Relaxed structures from a DFT study of an interstitial O2 molecule in amorphous In-Ga-Zn oxide (In:Ga:Zn = 2:1:1)

They can include metastable forms and reference structures, such as a clean host or a free molecule. Learned potentials proposed many of the starting structures, and made any amorphous part.

A periodic cell (Ga18In36O101Zn18, net moment 2 μB), relaxed in r2SCAN:
173
Lattice="13.0742 0 0 0 13.0742 0 0 0 13.0742" pbc="T T T"
Zn 1.489 5.017 0
O 0.911 3.092 0.081
O 8.437 6.067 0.144
In 3.372 9.369 0.161
Zn 7.644 4.385 0.539
O 9.303 9.847 0.475
O 2.998 0.475 0.568
O 11.015 1.748 0.64
In 6.154 1.873 0.555
O 0.144 6.409 0.623
O 8.165 2.46 0.701
O 5.796 7.42 0.74
Zn 2.697 2.486 0.801
Ga 10.644 8.68 0.778
O 2.911 7.465 0.852
O 12.823 12.347 0.935
Zn 1.668 12.21 1.011
In 4.373 5.948 1.249
O 2.833 4.51 1.325
O 12.243 9.339 1.459
O 6.857 11.034 1.509
In 12.529 2.867 1.63
O 10.173 12.449 1.588
O 6.052 4.474 1.664
O 11.211 4.511 1.8
Ga 11.794 6.217 1.817
Zn 8.499 6.895 1.912
Zn 1.356 7.399 1.933
O 4.068 10.272 1.903
Zn 8.747 11.106 1.936
In 9.36 1.269 2.039
In 5.873 9.155 1.994
O 10.399 7.39 2.09
O 5.441 1.337 2.353
In 3.675 0.308 2.779
O 2.405 2.001 2.752
O 7.579 8.342 2.799
In 11.88 12.418 2.812
O 2.176 11.969 2.877
O 1.578 8.873 3.129
O 0.588 3.842 3.224
O 12.61 1.321 3.25
Zn 9.982 4.351 3.3
O 8.36 5.4 3.266
O 12.885 6.726 3.292
O 8.083 0.216 3.351
In 2.732 4.074 3.384
Ga 3.205 9.663 3.447
Ga 6.188 4.779 3.478
O 4.28 5.48 3.47
O 9.879 2.481 3.605
In 12.61 8.994 3.594
O 4.67 8.531 3.748
O 9.318 10.562 3.713
O 12.871 11.105 4.01
In 6.522 1.309 4.174
Ga 8.169 9.256 4.245
Ga 1.137 1.94 4.314
Ga 12.967 5.122 4.375
O 6.397 3.329 4.618
O 4.728 0.19 4.668
Ga 1.522 11.76 4.684
O 11.213 4.844 4.821
O 6.378 6.098 4.832
Ga 8.192 6.233 4.934
O 10.82 12.761 4.943
In 11.203 1.749 5.001
O 3.092 10.702 5
O 2.753 2.899 5.145
In 4.475 6.976 5.119
In 8.759 12.108 5.053
O 1.808 0.439 5.203
O 1.44 5.375 5.331
O 8.837 7.893 5.274
O 7.034 10.324 5.346
O 11.743 9.074 5.49
Zn 5.657 11.841 5.552
O 12.979 2.61 5.659
Zn 3.573 1.224 5.942
O 2.731 7.936 5.921
O 7.171 0.157 5.957
In 11.743 11.151 6.067
O 8.385 5.025 6.31
Zn 2.826 4.322 6.416
O 0.69 11.321 6.406
Zn 1.371 6.872 6.527
In 6.306 4.082 6.62
O 4.428 5.359 6.612
O 9.628 10.732 6.64
O 10.123 2.28 6.726
In 10.342 4.436 6.654
In 10.163 8.558 6.801
In 3.468 9.666 6.781
O 5.012 2.341 7.056
O 5.132 8.183 7.073
In 6.691 9.54 7.309
O 5.164 11.102 7.268
O 10.403 6.488 7.393
Zn 6.534 1.067 7.575
In 0.188 2.854 7.705
O 3.226 0.351 7.846
O 0.928 8.973 7.79
O 0.408 6.292 8.018
O 8.326 8.286 8.026
In 1.377 12.394 7.989
O 7.644 2.698 8.061
O 2.155 3.581 8.1
O 11.706 4.175 8.157
Zn 8.477 6.231 8.2
O 0.151 0.953 8.321
Ga 9.285 1.813 8.298
O 6.661 5.388 8.326
In 4.954 6.52 8.398
Zn 9.437 11.566 8.408
O 11.483 8.631 8.544
O 2.872 10.726 8.453
O 11.349 11.835 8.481
Ga 11.8 6.789 8.557
O 8.522 0.145 8.731
Ga 4.309 12.061 8.729
In 3.772 2.231 8.835
O 1.369 8.584 8.857
O 5.595 0.344 9.185
O 3.121 6.28 9.268
O 6.613 9.853 9.414
In 1.404 5.119 9.451
O 10.529 2.115 9.687
O 9.056 5.051 9.688
In 11.889 0.32 9.763
O 5.046 3.566 9.839
In 7.258 3.877 9.824
Ga 8.226 9 9.789
O 0.546 11.574 9.753
In 11.908 10.205 9.873
Ga 11.373 3.973 10.005
O 9.569 10.259 9.965
O 0.165 3.546 10.103
O 11.721 6.059 10.259
O 5.312 7.329 10.44
In 7.233 0.2 10.492
O 2.688 1.755 10.594
Zn 5.208 9.346 10.64
In 2.056 10.473 10.606
O 3.8 11.806 10.57
O 7.742 2.137 11.01
Ga 3.381 6.892 11.01
O 8.264 7.633 10.961
O 3.224 8.765 11.138
O 0.21 9.154 11.175
Zn 0.931 2.236 11.345
O 1.544 6.08 11.369
O 12.685 0.866 11.541
In 9.743 6.094 11.465
O 7.569 11.527 11.55
Ga 4.854 4.038 11.585
In 3.816 0.466 11.743
O 10.58 4.075 11.7
In 12.865 7.22 11.724
O 9.97 0.159 11.787
O 6.643 4.656 11.792
O 11.609 11.201 11.829
In 9.653 2.236 11.935
In 9.538 11.129 11.942
In 6.657 6.819 12.024
O 4.057 5.572 12.158
O 5.821 0.135 12.437
O 10.927 7.617 12.365
O 5.286 9.968 12.468
O 4.47 2.611 12.675
Ga 11.606 0.062 12.828
O 1.841 10.733 12.779
Ga 6.303 11.421 12.895
Zn 12.961 10.353 12.992

A periodic cell (Ga18In36O101Zn18, net moment 2 μB), relaxed in HSE06:
173
Lattice="13.0742 0 0 0 13.0742 0 0 0 13.0742" pbc="T T T"
O 0.915 3.098 0.096
O 8.42 6.05 0.149
In 3.401 9.347 0.137
Zn 7.604 4.367 0.539
O 9.345 9.866 0.455
O 2.993 0.471 0.568
O 11.017 1.75 0.636
In 6.14 1.801 0.566
O 0.147 6.415 0.614
O 8.132 2.431 0.699
O 5.772 7.441 0.717
Zn 2.707 2.49 0.802
O 2.919 7.463 0.836
Ga 10.652 8.67 0.76
O 12.834 12.344 0.937
Zn 1.689 12.182 1.009
In 4.371 5.954 1.243
O 2.829 4.534 1.342
O 12.257 9.305 1.449
O 6.862 11 1.481
In 12.532 2.868 1.629
O 10.167 12.465 1.61
O 6.048 4.538 1.696
O 11.241 4.514 1.815
Ga 11.801 6.223 1.804
Zn 8.507 6.877 1.928
Zn 1.356 7.416 1.905
O 4.08 10.217 1.886
Zn 8.755 11.086 1.923
In 9.357 1.275 2.035
In 5.877 9.137 2.016
O 10.402 7.386 2.068
O 5.421 1.33 2.369
O 2.416 2.02 2.741
In 3.648 0.328 2.822
O 7.583 8.345 2.81
In 11.887 12.448 2.796
O 2.22 11.925 2.867
O 1.582 8.854 3.14
O 12.615 1.332 3.234
O 0.593 3.825 3.248
Zn 10.005 4.354 3.313
O 8.393 5.408 3.296
O 12.876 6.723 3.287
O 8.073 0.256 3.356
In 2.731 4.079 3.381
Ga 3.2 9.669 3.439
Ga 6.154 4.792 3.507
O 4.261 5.49 3.49
O 9.905 2.478 3.583
In 12.623 8.992 3.573
O 9.279 10.576 3.722
O 4.67 8.549 3.78
O 12.869 11.111 3.974
In 6.51 1.32 4.176
Ga 1.134 1.957 4.301
Ga 8.162 9.254 4.266
Ga 12.969 5.132 4.363
O 6.39 3.336 4.635
O 4.744 0.188 4.68
Ga 1.519 11.765 4.673
O 11.236 4.809 4.842
O 6.379 6.119 4.826
Ga 8.191 6.236 4.948
O 10.811 12.779 4.912
In 11.196 1.76 4.999
O 3.048 10.675 5.009
In 8.762 12.132 5.033
O 1.865 0.446 5.107
O 2.752 2.908 5.132
In 4.473 6.982 5.127
O 1.419 5.366 5.347
O 8.843 7.896 5.286
O 11.731 9.079 5.45
O 7.046 10.309 5.386
Zn 5.69 11.848 5.575
O 12.982 2.531 5.683
O 7.185 0.163 5.949
Zn 3.569 1.226 5.944
O 2.755 7.922 5.971
In 11.731 11.148 5.981
O 8.39 5.04 6.331
Zn 2.83 4.314 6.416
O 0.632 11.435 6.383
Zn 1.375 6.855 6.531
In 6.298 4.076 6.636
O 4.434 5.357 6.607
O 9.677 10.757 6.632
O 10.117 2.301 6.72
In 10.35 4.451 6.666
In 10.174 8.566 6.8
In 3.495 9.665 6.775
O 4.999 2.346 7.074
O 5.141 8.178 7.101
In 6.688 9.528 7.329
O 5.163 11.094 7.271
O 10.417 6.496 7.391
Zn 6.532 1.074 7.574
In 0.184 2.833 7.709
O 0.869 9.05 7.745
O 3.197 0.36 7.854
O 0.406 6.325 8.046
O 8.337 8.29 8.027
In 1.351 12.384 8.021
O 7.638 2.703 8.062
O 2.138 3.579 8.099
O 11.718 4.162 8.155
Zn 8.464 6.229 8.194
Ga 9.28 1.823 8.289
O 6.638 5.372 8.327
O 0.176 0.966 8.398
In 4.944 6.509 8.395
O 2.867 10.726 8.424
Zn 9.46 11.574 8.414
Ga 11.793 6.81 8.569
O 11.468 8.646 8.55
O 11.346 11.866 8.573
O 8.525 0.155 8.722
Ga 4.284 12.067 8.715
In 3.757 2.235 8.842
O 1.336 8.629 8.761
O 5.599 0.317 9.167
O 3.129 6.244 9.273
In 1.391 5.124 9.442
O 6.63 9.839 9.417
O 10.525 2.131 9.674
O 9.02 5.068 9.7
In 11.854 0.362 9.793
In 7.25 3.873 9.828
Ga 8.241 8.989 9.792
O 0.568 11.52 9.754
O 5.057 3.525 9.861
In 11.912 10.216 9.886
Ga 11.383 3.984 10.008
O 9.562 10.257 9.977
O 0.166 3.568 10.121
O 11.7 6.057 10.256
O 5.311 7.298 10.447
In 7.224 0.208 10.465
O 3.754 11.832 10.547
O 2.718 1.785 10.62
Zn 5.216 9.304 10.62
In 2.068 10.457 10.616
O 7.761 2.126 10.992
Ga 3.376 6.868 11.007
O 8.255 7.634 10.977
O 3.221 8.744 11.116
O 0.196 9.128 11.17
Zn 0.939 2.248 11.346
O 1.532 6.078 11.355
O 12.723 0.853 11.543
In 9.723 6.082 11.472
Ga 4.855 4.02 11.597
O 7.6 11.587 11.568
O 10.555 4.066 11.684
In 12.855 7.207 11.715
O 10.025 0.172 11.766
In 3.792 0.45 11.751
O 6.633 4.654 11.792
O 11.618 11.195 11.838
In 9.65 2.229 11.93
In 9.558 11.149 11.929
In 6.659 6.809 12.03
O 4.038 5.547 12.157
O 5.792 0.114 12.427
O 10.925 7.577 12.371
O 5.27 9.991 12.416
O 4.492 2.615 12.713
Ga 11.639 0.071 12.825
O 1.857 10.697 12.779
Ga 6.307 11.407 12.876
Zn 12.971 10.336 12.982
Zn 1.496 5.022 13.071

A periodic cell (Ga18In36O101Zn18, charge -1, net moment 1 μB), relaxed in r2SCAN:
173
Lattice="13.0742 0 0 0 13.0742 0 0 0 13.0742" pbc="T T T"
Zn 1.488 5.021 0
O 0.919 3.092 0.091
O 8.455 6.063 0.135
In 3.322 9.424 0.185
Zn 7.651 4.392 0.543
O 9.31 9.862 0.454
O 3.003 0.484 0.566
In 6.153 1.884 0.555
O 0.149 6.421 0.621
O 11.015 1.77 0.666
O 8.165 2.471 0.714
O 5.839 7.38 0.748
Zn 2.713 2.498 0.805
Ga 10.644 8.689 0.773
O 2.937 7.489 0.866
O 12.81 12.361 0.907
Zn 1.659 12.222 0.989
O 2.823 4.531 1.339
In 4.379 5.954 1.254
O 12.222 9.388 1.448
O 6.874 11.057 1.508
In 12.536 2.876 1.648
O 10.194 12.454 1.632
O 6.053 4.449 1.66
O 11.216 4.525 1.793
Ga 11.797 6.23 1.813
Zn 8.498 6.902 1.902
Zn 1.367 7.395 1.927
In 5.87 9.167 1.931
O 4.048 10.293 1.939
Zn 8.766 11.108 1.934
In 9.365 1.274 2.045
O 10.401 7.403 2.093
O 5.451 1.318 2.35
In 3.676 0.309 2.771
O 2.419 2.021 2.765
O 7.579 8.361 2.762
In 11.916 12.423 2.812
O 2.121 12.048 2.87
O 1.569 8.92 3.061
O 0.579 3.866 3.235
O 12.634 1.322 3.264
Zn 10.002 4.357 3.303
O 8.367 5.394 3.252
O 12.892 6.743 3.285
O 8.097 0.231 3.367
In 2.718 4.09 3.4
Ga 6.189 4.756 3.473
O 4.299 5.456 3.47
Ga 3.23 9.583 3.483
O 9.917 2.487 3.604
In 12.607 9.002 3.573
O 4.717 8.478 3.681
O 9.284 10.557 3.72
O 12.878 11.103 4.017
In 6.516 1.29 4.184
Ga 8.127 9.251 4.239
Ga 1.148 1.933 4.334
Ga 12.976 5.153 4.395
O 6.41 3.313 4.616
O 4.714 0.189 4.67
Ga 1.535 11.755 4.677
O 11.215 4.878 4.828
O 6.39 6.071 4.837
Ga 8.203 6.215 4.925
In 11.211 1.731 5.017
O 3.102 10.689 4.99
O 10.83 12.748 4.958
In 4.497 6.965 5.107
In 8.761 12.102 5.061
O 1.802 0.433 5.241
O 2.741 2.909 5.168
O 8.826 7.883 5.248
O 1.444 5.418 5.343
O 6.992 10.293 5.349
O 11.716 9.069 5.458
Zn 5.612 11.814 5.554
O 12.978 2.618 5.666
O 2.735 7.934 5.682
O 7.159 0.132 5.961
Zn 3.582 1.24 5.954
In 11.757 11.13 6.077
O 8.393 5.016 6.308
Zn 2.794 4.362 6.424
O 0.712 11.285 6.403
In 6.304 4.084 6.615
O 4.43 5.353 6.619
Zn 1.386 6.974 6.557
O 9.62 10.724 6.63
O 10.101 2.269 6.718
In 10.351 4.434 6.658
In 10.141 8.549 6.78
In 3.289 9.615 6.812
O 5.034 2.346 7.06
O 5.035 8.181 7.098
In 6.611 9.525 7.314
O 5.15 11.104 7.277
O 10.411 6.485 7.409
Zn 6.546 1.063 7.578
In 0.21 2.873 7.708
O 1.378 8.724 7.735
O 3.247 0.384 7.849
O 0.374 6.156 7.944
O 8.29 8.279 8.001
In 1.399 12.409 7.955
O 7.658 2.692 8.074
O 2.172 3.587 8.117
O 11.667 4.101 8.176
Zn 8.486 6.229 8.199
O 0.168 0.961 8.295
Ga 9.302 1.804 8.312
O 6.664 5.387 8.321
In 4.95 6.51 8.411
O 2.87 10.821 8.445
Zn 9.439 11.559 8.393
O 11.357 11.825 8.442
Ga 11.851 6.828 8.535
O 11.484 8.652 8.491
O 8.526 0.135 8.741
Ga 4.33 12.066 8.732
In 3.778 2.234 8.846
O 1.205 8.658 9.041
O 5.601 0.364 9.201
O 3.119 6.287 9.28
O 6.583 9.825 9.422
In 1.396 5.144 9.453
O 10.531 2.069 9.719
O 9.04 5.054 9.697
In 11.963 0.269 9.752
O 5.035 3.582 9.845
In 7.251 3.876 9.823
Ga 8.209 8.995 9.763
In 11.942 10.191 9.828
O 0.543 11.62 9.754
O 9.565 10.243 9.935
Ga 11.39 3.944 10.016
O 0.183 3.548 10.114
O 11.735 6.081 10.239
In 7.241 0.208 10.506
O 5.314 7.328 10.45
In 2.037 10.376 10.491
O 2.682 1.712 10.603
O 3.86 11.732 10.582
Zn 5.197 9.367 10.687
O 7.729 2.15 11.022
Ga 3.383 6.897 11.023
O 8.275 7.64 10.952
O 3.236 8.758 11.188
O 0.132 9.201 11.279
Zn 0.933 2.226 11.359
O 1.54 6.091 11.377
In 9.755 6.096 11.448
O 12.599 0.933 11.55
O 7.537 11.492 11.511
Ga 4.853 4.042 11.595
In 3.806 0.401 11.738
O 10.593 4.077 11.698
In 12.862 7.232 11.715
O 6.64 4.658 11.794
O 11.581 11.298 11.757
O 9.834 0.168 11.936
In 9.648 2.247 11.94
In 9.519 11.121 11.902
In 6.672 6.817 12.013
O 4.041 5.567 12.168
O 5.827 0.138 12.44
O 10.924 7.595 12.383
O 5.302 9.941 12.542
O 4.466 2.618 12.682
O 1.839 10.785 12.718
Ga 11.551 0.074 12.837
Ga 6.311 11.428 12.894
Zn 12.938 10.406 12.955

A periodic cell (Ga18In36O101Zn18, charge -1, net moment 1 μB), relaxed in HSE06:
173
Lattice="13.0742 0 0 0 13.0742 0 0 0 13.0742" pbc="T T T"
O 0.923 3.1 0.106
O 8.435 6.047 0.139
In 3.348 9.406 0.156
O 9.354 9.884 0.438
Zn 7.612 4.374 0.541
O 2.998 0.481 0.56
In 6.145 1.81 0.557
O 0.15 6.428 0.612
O 11.022 1.775 0.666
O 8.133 2.444 0.711
O 5.81 7.406 0.721
Zn 2.724 2.502 0.804
O 2.941 7.49 0.847
Ga 10.653 8.679 0.757
O 12.817 12.356 0.907
Zn 1.677 12.197 0.983
In 4.376 5.962 1.249
O 2.82 4.555 1.352
O 12.238 9.354 1.437
O 6.878 11.026 1.475
In 12.541 2.879 1.65
O 6.05 4.52 1.691
O 10.19 12.471 1.664
O 11.246 4.528 1.811
Ga 11.804 6.237 1.803
Zn 8.506 6.885 1.919
Zn 1.364 7.415 1.897
O 4.056 10.242 1.92
Zn 8.773 11.094 1.923
In 9.367 1.284 2.041
In 5.874 9.152 1.95
O 10.404 7.4 2.072
O 5.437 1.311 2.36
In 3.656 0.329 2.802
O 2.429 2.036 2.755
O 7.583 8.363 2.772
In 11.926 12.453 2.798
O 2.158 12.019 2.857
O 1.571 8.897 3.079
O 12.64 1.334 3.25
O 0.589 3.853 3.261
Zn 10.025 4.361 3.319
O 8.402 5.404 3.282
O 12.881 6.742 3.282
O 8.091 0.273 3.372
In 2.719 4.089 3.392
Ga 6.155 4.769 3.5
O 4.277 5.462 3.488
Ga 3.229 9.58 3.476
O 9.94 2.485 3.588
In 12.619 9.007 3.557
O 4.72 8.488 3.703
O 9.24 10.572 3.73
O 12.875 11.113 3.985
In 6.507 1.301 4.184
Ga 1.145 1.952 4.326
Ga 8.116 9.248 4.259
Ga 12.978 5.165 4.387
O 6.399 3.32 4.631
O 4.73 0.191 4.678
Ga 1.534 11.761 4.662
O 6.389 6.087 4.833
O 11.236 4.85 4.852
Ga 8.202 6.218 4.939
O 10.825 12.767 4.945
In 11.202 1.743 5.017
O 3.065 10.668 4.991
In 8.77 12.129 5.042
In 4.494 6.966 5.112
O 1.845 0.442 5.168
O 2.736 2.923 5.155
O 8.831 7.886 5.26
O 1.412 5.423 5.374
O 11.71 9.078 5.426
O 6.992 10.27 5.385
Zn 5.644 11.821 5.574
O 12.977 2.557 5.685
O 2.76 7.925 5.718
O 7.172 0.134 5.951
Zn 3.576 1.244 5.953
In 11.747 11.131 6.016
O 8.396 5.03 6.329
Zn 2.786 4.367 6.42
O 0.666 11.372 6.383
In 6.291 4.077 6.628
O 4.433 5.351 6.613
Zn 1.366 6.987 6.557
O 9.661 10.743 6.62
O 10.102 2.29 6.717
In 10.355 4.45 6.671
In 10.153 8.557 6.777
In 3.308 9.615 6.805
O 5.024 2.351 7.076
O 5.039 8.175 7.131
In 6.602 9.513 7.331
O 5.14 11.092 7.277
O 10.418 6.496 7.411
Zn 6.547 1.07 7.575
In 0.203 2.857 7.707
O 1.388 8.74 7.742
O 3.224 0.394 7.856
O 0.368 6.186 7.978
O 8.299 8.285 8.003
In 1.383 12.396 7.978
O 7.659 2.692 8.078
O 2.153 3.584 8.112
O 11.676 4.094 8.177
Zn 8.468 6.228 8.195
Ga 9.304 1.81 8.309
O 6.639 5.368 8.321
O 0.202 0.972 8.351
In 4.94 6.496 8.408
O 2.862 10.822 8.419
Zn 9.457 11.564 8.395
Ga 11.839 6.842 8.549
O 11.487 8.667 8.489
O 11.356 11.85 8.502
O 8.533 0.142 8.732
Ga 4.308 12.073 8.717
In 3.759 2.243 8.849
O 1.225 8.665 9.023
O 5.609 0.333 9.178
O 3.134 6.236 9.293
In 1.385 5.146 9.445
O 6.595 9.814 9.422
O 10.538 2.071 9.708
O 8.999 5.073 9.71
In 11.956 0.292 9.766
In 7.243 3.869 9.825
Ga 8.22 8.987 9.766
In 11.944 10.203 9.832
O 0.554 11.592 9.756
O 5.047 3.536 9.868
O 9.559 10.242 9.942
Ga 11.402 3.951 10.019
O 0.184 3.568 10.131
O 11.709 6.08 10.242
In 7.234 0.211 10.475
O 5.312 7.296 10.456
In 2.043 10.369 10.489
O 2.71 1.747 10.628
O 3.805 11.764 10.556
Zn 5.202 9.318 10.664
O 7.747 2.135 11.003
Ga 3.376 6.875 11.022
O 8.265 7.645 10.969
O 3.233 8.741 11.161
O 0.115 9.178 11.263
Zn 0.939 2.241 11.363
O 1.525 6.093 11.363
O 12.629 0.925 11.549
In 9.733 6.086 11.455
O 7.566 11.54 11.518
Ga 4.852 4.026 11.606
In 3.782 0.39 11.74
O 10.563 4.067 11.677
In 12.849 7.222 11.707
O 6.63 4.657 11.792
O 11.591 11.291 11.756
O 9.879 0.174 11.936
In 9.648 2.235 11.928
In 9.538 11.139 11.89
In 6.673 6.808 12.018
O 4.021 5.543 12.168
O 5.799 0.116 12.424
O 10.919 7.561 12.388
O 5.286 9.961 12.488
O 4.491 2.625 12.722
O 1.848 10.75 12.715
Ga 11.579 0.086 12.835
Zn 12.943 10.392 12.941
Ga 6.315 11.412 12.868
Zn 1.494 5.029 13.07

A periodic cell (Ga18In36O101Zn18, charge -2), relaxed in r2SCAN:
173
Lattice="13.0742 0 0 0 13.0742 0 0 0 13.0742" pbc="T T T"
Ga 11.574 0.173 0.205
O 8.307 6.099 0.179
O 2.786 7.558 0.313
O 0.895 3.053 0.352
Zn 7.564 4.304 0.355
Zn 1.365 4.952 0.414
O 2.824 0.496 0.54
O 8.128 2.366 0.569
Ga 10.91 8.698 0.608
O 12.749 9.016 0.591
O 9.728 10.068 0.602
O 10.973 1.872 0.707
Zn 2.876 2.563 0.761
O 0.05 6.342 0.815
O 5.699 7.651 0.754
O 12.677 11.971 1.115
O 3.018 4.579 1.328
In 4.354 6.171 1.284
Zn 1.164 7.956 1.345
O 6.874 10.963 1.449
Zn 1.294 12.801 1.373
O 10.216 12.573 1.63
O 6.075 4.632 1.659
O 4.132 10.303 1.734
In 12.411 2.907 1.898
Zn 8.596 6.941 1.891
Zn 8.679 11.299 1.945
O 5.756 1.031 1.964
O 10.498 7.526 1.966
O 11.125 4.583 2.054
Ga 11.806 6.248 2.15
In 9.37 1.409 2.182
In 5.887 9.203 2.193
In 3.898 0.283 2.543
O 3.003 2.185 2.742
O 0.509 1.104 2.814
O 7.618 8.33 2.886
O 1.758 8.825 2.914
O 2.32 11.953 2.864
In 11.507 11.632 3.006
Ga 7.012 4.261 3.161
In 3.815 4.003 3.343
O 8.426 5.509 3.34
Ga 3.117 10.027 3.293
O 10.896 2.163 3.446
O 8.188 2.822 3.35
O 3.983 6.053 3.389
O 8.243 13.06 3.358
O 0.579 3.754 3.458
Zn 9.961 4.028 3.552
O 9.474 10.557 3.645
O 12.96 0.135 3.734
O 12.756 6.606 3.709
In 6.696 1.305 3.882
O 4.631 8.982 3.982
O 12.593 10.376 4.188
Ga 1.517 2.313 4.306
O 5.77 3.463 4.33
Ga 8.388 9.216 4.262
In 0.412 8.474 4.445
O 4.933 0.256 4.496
Ga 1.538 12.21 4.639
Ga 12.861 4.94 4.668
O 2.276 0.764 5.034
O 11.095 4.553 5.036
Ga 8.098 6.229 5.043
O 2.709 10.756 4.985
O 2.933 3.313 5.141
In 4.353 7.17 5.094
O 10.849 12.482 5.126
In 11.588 1.34 5.226
O 6.3 6.317 5.245
O 9.043 7.801 5.236
In 8.821 12.022 5.167
O 7.244 10.346 5.387
Zn 5.763 11.952 5.54
Zn 3.862 1.52 5.809
O 0.152 2.416 5.831
O 2.155 7.986 5.796
O 7.258 0.205 5.923
O 8.2 4.67 6.06
O 0.773 5.374 6.119
In 11.956 10.812 6.243
O 0.494 12.08 6.197
In 5.943 4.409 6.339
O 12.329 8.579 6.294
Zn 2.466 4.564 6.522
In 3.199 9.651 6.637
O 4.1 5.596 6.661
O 9.868 10.42 6.686
In 10.088 4.138 6.788
O 10.393 2.018 6.878
Zn 0.799 7.176 6.936
In 10.206 8.274 6.928
O 5.064 2.477 7.05
O 4.822 8.282 7.08
O 4.946 11.067 7.061
In 6.547 9.492 7.247
Zn 6.671 1.34 7.396
O 10.157 6.174 7.403
O 3.224 0.345 7.886
In 0.05 2.729 7.919
O 8.138 8.199 7.992
In 1.314 12.443 8.048
O 2.009 10.35 8.117
O 7.976 2.53 8.23
O 2.071 3.49 8.209
O 6.492 5.275 8.227
Zn 8.247 6.222 8.294
O 11.597 4.172 8.353
Zn 9.842 11.353 8.421
Ga 9.564 1.582 8.482
In 4.823 6.557 8.499
Ga 4.475 12.158 8.512
O 12.918 0.814 8.572
O 0.326 6.489 8.62
O 11.849 11.248 8.56
Ga 11.562 6.235 8.7
O 8.91 12.957 8.823
O 5.793 0.318 8.875
In 3.689 2.194 8.947
O 10.977 8.035 8.862
O 6.78 10.222 9.231
In 1.39 5.011 9.617
O 3.159 6.104 9.63
O 8.853 5.119 9.747
Ga 8.108 8.97 9.749
In 7.204 3.758 9.753
O 5.005 3.491 9.89
In 11.744 9.572 9.903
O 10.526 2.098 9.963
O 5.754 7.644 10.038
O 9.548 10.163 10.003
O 3.994 11.3 10.058
O 1.262 12.072 10.132
In 2.009 10.101 10.202
In 7.272 12.965 10.214
O 0.148 3.395 10.282
Ga 11.353 3.821 10.313
Zn 5.181 9.546 10.312
In 12.313 12.837 10.302
O 11.606 5.771 10.519
O 2.676 1.555 10.721
O 0.417 8.785 10.719
O 3.335 8.655 10.945
O 7.492 1.806 11.095
O 8.239 7.796 11.115
Ga 3.05 6.871 11.379
In 9.6 6.089 11.511
O 11.836 11.006 11.458
Zn 0.968 2.176 11.606
Ga 4.906 4.123 11.616
O 1.447 5.853 11.618
In 3.117 12.777 11.628
O 6.717 4.659 11.657
O 10.275 3.999 11.85
In 12.812 7.112 11.813
O 7.757 11.761 11.793
O 10.307 0.055 11.852
In 9.714 11.105 11.913
In 9.516 2.066 11.961
In 6.507 6.954 11.957
O 12.972 0.637 12.073
O 4.44 5.847 12.12
O 10.862 7.761 12.088
O 5.477 9.874 12.206
O 5.338 12.863 12.209
O 2.148 10.89 12.382
O 4.569 2.789 12.775
Zn 0.212 10.636 12.769
Ga 6.276 11.367 12.836
In 6.196 1.543 13.05
In 3.586 9.461 12.989
